Relaxed structures from a DFT study of atomic H adsorbed on Si0.5Ge0.5(100)-(2×1), with one Cl on each dimer atom

They can include metastable forms and reference structures, such as a clean host or a free molecule. Learned potentials proposed many of the starting structures, and made any amorphous part.

A slab (Cl8Ge28H17Si28, net moment 1 μB), relaxed in r2SCAN+rVV10 with the first 32 atoms held:
81
Lattice="11.0667 0 0 0 11.0667 0 0 0 28" pbc="T T F"
H 3.596 0.844 5.008
H 9.13 0.837 5.006
H 4.705 1.918 5.013
H 10.255 1.961 5.027
H 0.814 3.579 5.035
H 6.37 3.603 5.013
H 1.926 4.693 5.019
H 7.489 4.716 5.039
H 9.122 6.337 5.039
H 3.593 6.367 5
H 4.722 7.495 5.027
H 10.248 7.492 5.04
H 0.82 9.111 5.042
H 6.348 9.117 5.04
H 1.931 10.231 5.012
H 7.464 10.232 5.009
Ge 2.767 0 5.954
Ge 8.3 0 5.954
Si 0 2.767 5.954
Ge 5.533 2.767 5.954
Ge 2.767 5.533 5.954
Si 8.3 5.533 5.954
Si 0 8.3 5.954
Si 5.533 8.3 5.954
Si 1.383 1.383 7.337
Ge 6.917 1.383 7.337
Si 4.15 4.15 7.337
Ge 9.683 4.15 7.337
Si 1.383 6.917 7.337
Si 6.917 6.917 7.337
Ge 4.15 9.683 7.337
Ge 9.683 9.683 7.337
Si 2.734 2.8 8.663
Si 0.033 5.52 8.699
Ge 5.533 5.536 8.718
Ge 2.75 8.283 8.736
Si 8.264 8.291 8.677
Si 5.539 11.063 8.709
Ge 0.001 0.043 8.758
Ge 8.333 2.741 8.781
Ge 4.126 1.405 10.014
Ge 9.64 6.887 10.017
Si 1.363 4.121 10.089
Si 6.938 4.165 10.059
Si 1.399 9.704 10.064
Ge 6.908 9.667 10.119
Si 9.716 1.4 10.219
Ge 4.158 6.925 10.209
Ge 5.565 2.799 11.406
Si 8.255 5.515 11.413
Ge 11.052 8.319 11.371
Si 2.771 11.062 11.381
Si 0.058 2.764 11.548
Ge 2.711 5.471 11.562
Si 5.554 8.329 11.597
Ge 8.342 11.033 11.592
Si 1.437 1.298 12.836
Si 6.951 6.868 12.847
Si 4.114 9.768 12.836
Ge 6.839 1.374 12.918
Ge 4.207 4.113 12.933
Ge 9.685 4.22 12.857
Ge 1.296 6.948 12.909
Si 9.775 9.628 12.906
Si 5.008 0.447 14.13
Ge 3.27 2.195 14.12
Ge 8.802 7.783 14.094
Ge 2.26 8.864 14.064
Si 0.503 10.588 14.083
Ge 7.965 3.113 14.197
Si 5.38 5.756 14.211
Si 10.545 6.04 14.15
H 4.359 6.784 14.54
Cl 8.786 2.319 16.03
Cl 6.074 5.07 16.025
Cl 2.719 2.723 16.143
Cl 10.984 5.545 16.085
Cl 8.21 8.318 16.105
Cl 2.732 8.421 16.134
Cl 0.131 10.985 16.053
Cl 5.496 11.025 16.056

A slab (Cl8Ge28H17Si28, net moment 1 μB), relaxed in r2SCAN+rVV10 with the first 32 atoms held:
81
Lattice="11.0667 0 0 0 11.0667 0 0 0 28" pbc="T T F"
H 3.596 0.844 5.008
H 9.13 0.837 5.006
H 4.705 1.918 5.013
H 10.255 1.961 5.027
H 0.814 3.579 5.035
H 6.37 3.603 5.013
H 1.926 4.693 5.019
H 7.489 4.716 5.039
H 9.122 6.337 5.039
H 3.593 6.367 5
H 4.722 7.495 5.027
H 10.248 7.492 5.04
H 0.82 9.111 5.042
H 6.348 9.117 5.04
H 1.931 10.231 5.012
H 7.464 10.232 5.009
Ge 2.767 0 5.954
Ge 8.3 0 5.954
Si 0 2.767 5.954
Ge 5.533 2.767 5.954
Ge 2.767 5.533 5.954
Si 8.3 5.533 5.954
Si 0 8.3 5.954
Si 5.533 8.3 5.954
Si 1.383 1.383 7.337
Ge 6.917 1.383 7.337
Si 4.15 4.15 7.337
Ge 9.683 4.15 7.337
Si 1.383 6.917 7.337
Si 6.917 6.917 7.337
Ge 4.15 9.683 7.337
Ge 9.683 9.683 7.337
Si 2.733 2.806 8.668
Si 0.042 5.521 8.694
Ge 5.533 5.535 8.724
Ge 2.752 8.28 8.739
Si 8.259 8.291 8.681
Si 5.537 11.056 8.704
Ge 0.003 0.041 8.757
Ge 8.331 2.743 8.776
Ge 4.122 1.393 10.004
Ge 9.654 6.888 10.004
Si 1.384 4.152 10.101
Si 6.939 4.159 10.061
Ge 6.877 9.649 10.127
Si 1.399 9.701 10.066
Si 9.714 1.403 10.209
Ge 4.157 6.924 10.221
Ge 5.557 2.783 11.394
Si 8.272 5.518 11.393
Ge 11.058 8.311 11.376
Si 2.773 11.057 11.381
Si 0.063 2.786 11.517
Ge 2.729 5.498 11.618
Si 5.525 8.316 11.639
Ge 8.319 11.028 11.557
Si 1.437 1.332 12.789
Ge 9.714 4.237 12.843
Si 6.967 6.847 12.839
Ge 6.822 1.341 12.906
Si 9.741 9.63 12.861
Si 4.071 9.762 12.886
Ge 4.238 4.103 12.951
Ge 1.303 6.991 12.968
Si 0.396 10.696 14.013
Si 4.993 0.438 14.145
Ge 3.262 2.192 14.116
Ge 7.946 3.126 14.091
Ge 8.8 7.787 14.083
Ge 2.145 8.985 14.133
Si 10.546 6.053 14.163
Si 5.653 5.515 14.265
Cl 4.41 6.817 15.278
H 6.394 4.827 15.351
Cl 10.892 0.222 15.887
Cl 2.715 2.703 16.145
Cl 10.98 5.541 16.095
Cl 8.19 8.271 16.103
Cl 5.494 11.003 16.063
Cl 8.408 2.698 16.154
Cl 2.324 8.856 16.295

A slab (Cl8Ge28H17Si28, net moment 1 μB), relaxed in r2SCAN+rVV10 with the first 32 atoms held:
81
Lattice="11.0667 0 0 0 11.0667 0 0 0 28" pbc="T T F"
H 3.596 0.844 5.008
H 9.13 0.837 5.006
H 4.705 1.918 5.013
H 10.255 1.961 5.027
H 0.814 3.579 5.035
H 6.37 3.603 5.013
H 1.926 4.693 5.019
H 7.489 4.716 5.039
H 9.122 6.337 5.039
H 3.593 6.367 5
H 4.722 7.495 5.027
H 10.248 7.492 5.04
H 0.82 9.111 5.042
H 6.348 9.117 5.04
H 1.931 10.231 5.012
H 7.464 10.232 5.009
Ge 2.767 0 5.954
Ge 8.3 0 5.954
Si 0 2.767 5.954
Ge 5.533 2.767 5.954
Ge 2.767 5.533 5.954
Si 8.3 5.533 5.954
Si 0 8.3 5.954
Si 5.533 8.3 5.954
Si 1.383 1.383 7.337
Ge 6.917 1.383 7.337
Si 4.15 4.15 7.337
Ge 9.683 4.15 7.337
Si 1.383 6.917 7.337
Si 6.917 6.917 7.337
Ge 4.15 9.683 7.337
Ge 9.683 9.683 7.337
Si 2.724 2.805 8.668
Si 0.048 5.513 8.697
Ge 5.537 5.532 8.716
Ge 2.752 8.279 8.737
Si 8.259 8.301 8.681
Si 5.544 11.05 8.71
Ge 0.002 0.043 8.756
Ge 8.332 2.742 8.781
Ge 4.113 1.386 9.988
Ge 9.662 6.898 9.984
Si 1.367 4.125 10.122
Si 6.936 4.163 10.061
Si 1.4 9.705 10.06
Si 9.719 1.4 10.217
Ge 4.162 6.917 10.209
Ge 6.904 9.666 10.152
Ge 5.532 2.781 11.37
Si 8.288 5.54 11.369
Ge 11.053 8.316 11.365
Si 2.767 11.06 11.375
Si 0.038 2.766 11.569
Ge 2.728 5.488 11.597
Si 5.538 8.307 11.621
Ge 8.338 11.059 11.609
Si 1.435 1.295 12.833
Si 6.978 6.855 12.833
Si 4.102 9.765 12.837
Ge 6.835 1.418 12.916
Ge 9.655 4.23 12.861
Ge 1.292 6.963 12.921
Si 9.759 9.618 12.896
Ge 4.216 4.097 12.951
Si 5.029 0.431 14.118
Ge 3.279 2.168 14.126
Ge 7.761 3.325 14.126
Si 6.05 5.106 14.113
Si 10.535 6.048 14.145
Ge 8.8 7.781 14.093
Ge 2.248 8.88 14.089
Si 0.472 10.601 14.073
Cl 11.017 0.028 15.993
Cl 5.636 5.697 16.033
Cl 5.567 10.934 16.011
Cl 11.022 5.525 16.065
Cl 2.759 8.401 16.135
Cl 2.735 2.656 16.161
Cl 8.266 2.842 16.171
H 8.188 8.337 16.536
Cl 8.122 8.672 17.782
